Relaxed structures: P63/mmc Mo2GaC(0001) on I-42d ZnSnP2(110)

11 cells of Mo2GaC(0001) on 2 of ZnSnP2(110), with [5-4-10] along [1-10]; the film is strained by +4.2% and −2.4% in the plane and −1.0% along its normal. The learned potential PET-MAD placed the film on the substrate, for up to three pairs of terminations. DFT then relaxed up to 6 Å on each side of the interface, with the rest of the substrate held and the rest of the film rigid, and the same atoms of each slab alone.

The interface (22 C, 22 Ga, 44 Mo, 48 P, 24 Sn and 24 Zn atoms), relaxed in r2SCAN+rVV10:
184
Lattice="4.5909 6.5062 0 -9.2205 6.5062 0 0 0 50.4" pbc="T T F"
P 1.235 3.892 7.593
P -1.08 10.398 7.593
P -1.019 0.788 7.657
P -3.334 7.294 7.657
Sn -5.507 6.217 8.217
Sn 1.399 6.217 8.217
Zn -0.829 3.083 8.251
Zn -3.144 9.589 8.251
Zn 2.241 3.29 9.689
P -2.381 3.985 9.744
Zn -0.074 9.797 9.689
P -4.696 10.491 9.744
Sn -9.19 6.495 9.804
Sn -2.284 6.495 9.804
P -6.864 7.426 9.914
P 0.041 7.426 9.914
P -5.707 4.122 11.703
P 1.199 4.122 11.703
Sn -1.162 3.244 11.819
Zn -5.755 6.502 11.829
Zn 1.151 6.502 11.829
Sn -3.476 9.75 11.819
P -3.501 7.238 11.902
P 3.405 7.238 11.902
P -6.97 7.248 13.716
P -0.065 7.248 13.716
Zn 0 0 13.802
Sn -4.61 3.253 13.802
Sn 2.296 3.253 13.802
Zn -2.315 6.506 13.802
P -2.26 4.138 13.89
P -4.575 10.644 13.89
P -1.102 0.884 15.706
P -3.417 7.391 15.706
Zn -1.157 3.253 15.793
Sn -5.768 6.506 15.793
Sn 1.138 6.506 15.793
Zn -3.472 9.759 15.793
P 1.093 3.995 15.88
P -1.222 10.502 15.88
P -2.36 3.995 17.697
P -4.675 10.502 17.697
Sn 0 0 17.784
Zn -4.61 3.253 17.784
Zn 2.296 3.253 17.784
Sn -2.315 6.506 17.784
P -6.87 7.391 17.871
P 0.036 7.391 17.871
P -5.713 4.138 19.688
P 1.193 4.138 19.688
Sn -1.157 3.253 19.775
Zn -5.768 6.506 19.775
Zn 1.138 6.506 19.775
Sn -3.472 9.759 19.775
P -3.518 7.248 19.862
P 3.388 7.248 19.862
P -6.97 7.248 21.678
P -0.065 7.248 21.678
Zn 0 0 21.765
Sn -4.61 3.253 21.765
Sn 2.296 3.253 21.765
Zn -2.315 6.506 21.765
P -2.26 4.138 21.852
P -4.575 10.644 21.852
P -1.102 0.884 23.669
P -3.417 7.391 23.669
Zn -1.157 3.253 23.756
P 1.093 3.995 23.843
Sn -5.768 6.506 23.756
Sn 1.138 6.506 23.756
Zn -3.472 9.759 23.756
P -1.222 10.502 23.843
P -2.448 4.095 25.573
Sn -9.195 6.538 25.749
Zn -6.889 9.653 25.659
Zn -0.016 9.671 25.692
P -4.699 10.539 25.666
Sn -2.305 6.604 25.751
P -6.797 7.329 25.912
P 0.08 7.318 25.91
P 1.095 3.829 27.514
P -5.602 4.158 27.546
Sn -1.36 3.312 27.66
P 3.189 7.287 27.682
Zn 1.087 6.173 27.786
Zn -5.557 6.505 27.821
P -3.393 7.47 27.839
Sn -3.443 10.05 27.799
Sn 1.507 2.897 29.793
Sn -0.566 9.763 29.802
Zn -0.776 0.783 29.869
Zn -2.345 7.198 29.904
P -1.831 3.928 30.15
P 0.803 6.013 30.158
P -5.721 6.671 30.169
P -3.838 11.158 30.181
Mo -6.532 4.983 31.759
Mo -1.022 5.536 31.798
Mo -0.658 2.663 31.88
Mo -3.472 3.82 31.93
Mo -6.883 7.944 31.943
Mo 1.812 4.472 31.977
Mo -4.095 6.796 32.01
Mo 1.429 7.276 32.034
Mo -1.475 8.55 32.02
Mo -4.796 12.602 32.029
Mo -4.371 9.785 32.062
C 0.523 1.232 33.085
C -2.419 2.447 33.084
C 0.079 4.216 33.093
C -2.886 5.397 33.092
C -5.83 6.539 33.147
C -0.344 7.17 33.11
C -3.287 8.349 33.132
C -6.237 9.554 33.09
C -0.794 10.166 33.078
C 2.572 6.013 33.156
C -3.663 11.272 33.219
Mo -2.117 6.952 34.239
Mo -1.279 1.101 34.269
Mo 1.201 2.836 34.27
Mo -1.7 4.034 34.258
Mo -4.667 5.183 34.278
Mo 0.734 5.805 34.324
Mo -7.574 6.389 34.298
Mo -5.147 8.156 34.292
Mo 0.362 8.78 34.273
Mo -2.532 9.904 34.308
Mo -5.553 11.122 34.286
Ga -0.586 2.668 36.36
Ga -3.518 3.851 36.36
Ga 1.922 4.442 36.36
Ga -6.45 5.034 36.36
Ga -1.011 5.625 36.36
Ga -3.943 6.808 36.36
Ga 1.497 7.4 36.36
Ga -6.875 7.991 36.36
Ga -1.435 8.583 36.36
Ga -4.367 9.766 36.36
Ga -4.791 12.723 36.36
Mo -1.305 1.068 38.434
Mo 1.203 2.842 38.434
Mo -1.729 4.025 38.434
Mo -4.661 5.208 38.434
Mo 0.778 5.799 38.434
Mo -7.593 6.391 38.434
Mo -2.154 6.982 38.434
Mo -5.086 8.165 38.434
Mo 0.354 8.757 38.434
Mo -2.578 9.94 38.434
Mo -5.51 11.123 38.434
C 0.492 1.253 39.603
C -2.441 2.436 39.603
C 0.067 4.21 39.603
C -2.865 5.393 39.603
C 2.575 5.985 39.603
C -5.797 6.576 39.603
C -0.357 7.168 39.603
C -3.289 8.351 39.603
C -6.221 9.534 39.603
C -0.782 10.125 39.603
C -3.714 11.308 39.603
Mo -0.641 2.623 40.752
Mo -3.573 3.806 40.752
Mo 1.867 4.397 40.752
Mo -6.505 4.989 40.752
Mo -1.065 5.58 40.752
Mo -3.997 6.763 40.752
Mo 1.442 7.355 40.752
Mo -6.93 7.946 40.752
Mo -1.49 8.538 40.752
Mo -4.422 9.721 40.752
Mo -4.846 12.678 40.752
Ga -1.339 1.042 42.828
Ga 1.169 2.816 42.828
Ga -1.763 3.999 42.828
Ga -4.695 5.182 42.828
Ga 0.744 5.774 42.828
Ga -7.627 6.365 42.828
Ga -2.188 6.957 42.828
Ga -5.12 8.139 42.828
Ga 0.32 8.731 42.828
Ga -2.612 9.914 42.828
Ga -5.544 11.097 42.828

The strained slab of P63/mmc Mo2GaC(0001) alone (22 C, 22 Ga and 44 Mo atoms), relaxed in r2SCAN+rVV10:
88
Lattice="4.5909 6.5062 0 -9.2205 6.5062 0 0 0 24" pbc="T T F"
Mo -0.652 2.645 6.629
Mo -3.563 3.82 6.62
Mo 1.861 4.415 6.626
Mo -6.487 5.007 6.618
Mo -1.071 5.596 6.623
Mo -3.975 6.775 6.617
Mo 1.437 7.375 6.625
Mo -6.927 7.963 6.624
Mo -1.475 8.554 6.617
Mo -4.399 9.737 6.622
Mo -4.837 12.699 6.629
C 0.492 1.272 7.7
C -2.451 2.45 7.714
C 0.062 4.229 7.703
C -2.867 5.408 7.712
C 2.572 5.999 7.7
C -5.785 6.59 7.694
C -0.362 7.184 7.705
C -3.278 8.366 7.699
C -6.211 9.546 7.692
C -0.778 10.141 7.7
C -3.701 11.324 7.696
Mo -1.335 1.07 8.888
Mo 1.176 2.848 8.886
Mo -1.759 4.035 8.896
Mo -4.681 5.217 8.889
Mo 0.749 5.806 8.891
Mo -7.61 6.396 8.885
Mo -2.174 6.995 8.893
Mo -5.101 8.171 8.88
Mo 0.325 8.767 8.895
Mo -2.591 9.949 8.887
Mo -5.532 11.123 8.88
Ga -0.597 2.682 10.959
Ga -3.529 3.865 10.959
Ga 1.911 4.456 10.959
Ga -6.461 5.048 10.959
Ga -1.021 5.639 10.959
Ga -3.953 6.822 10.959
Ga 1.486 7.414 10.959
Ga -6.885 8.005 10.959
Ga -1.446 8.597 10.959
Ga -4.378 9.78 10.959
Ga -4.802 12.737 10.959
Mo -1.315 1.081 13.034
Mo 1.192 2.856 13.034
Mo -1.74 4.039 13.034
Mo -4.672 5.222 13.034
Mo 0.768 5.813 13.034
Mo -7.604 6.405 13.034
Mo -2.164 6.996 13.034
Mo -5.096 8.179 13.034
Mo 0.344 8.771 13.034
Mo -2.589 9.954 13.034
Mo -5.521 11.137 13.034
C 0.481 1.267 14.202
C -2.451 2.45 14.202
C 0.057 4.224 14.202
C -2.876 5.407 14.202
C 2.564 5.999 14.202
C -5.808 6.59 14.202
C -0.368 7.182 14.202
C -3.3 8.365 14.202
C -6.232 9.548 14.202
C -0.792 10.139 14.202
C -3.724 11.322 14.202
Mo -0.652 2.637 15.352
Mo -3.584 3.82 15.352
Mo 1.856 4.411 15.352
Mo -6.516 5.003 15.352
Mo -1.076 5.594 15.352
Mo 4.364 6.186 15.352
Mo -4.008 6.777 15.352
Mo 1.432 7.369 15.352
Mo -6.94 7.96 15.352
Mo -1.5 8.552 15.352
Mo -4.432 9.735 15.352
Ga -1.349 1.056 17.428
Ga 1.158 2.83 17.428
Ga -1.774 4.013 17.428
Ga -4.706 5.196 17.428
Ga 0.734 5.787 17.428
Ga -7.638 6.379 17.428
Ga -2.198 6.97 17.428
Ga -5.13 8.153 17.428
Ga 0.309 8.745 17.428
Ga -2.623 9.928 17.428
Ga -5.555 11.111 17.428
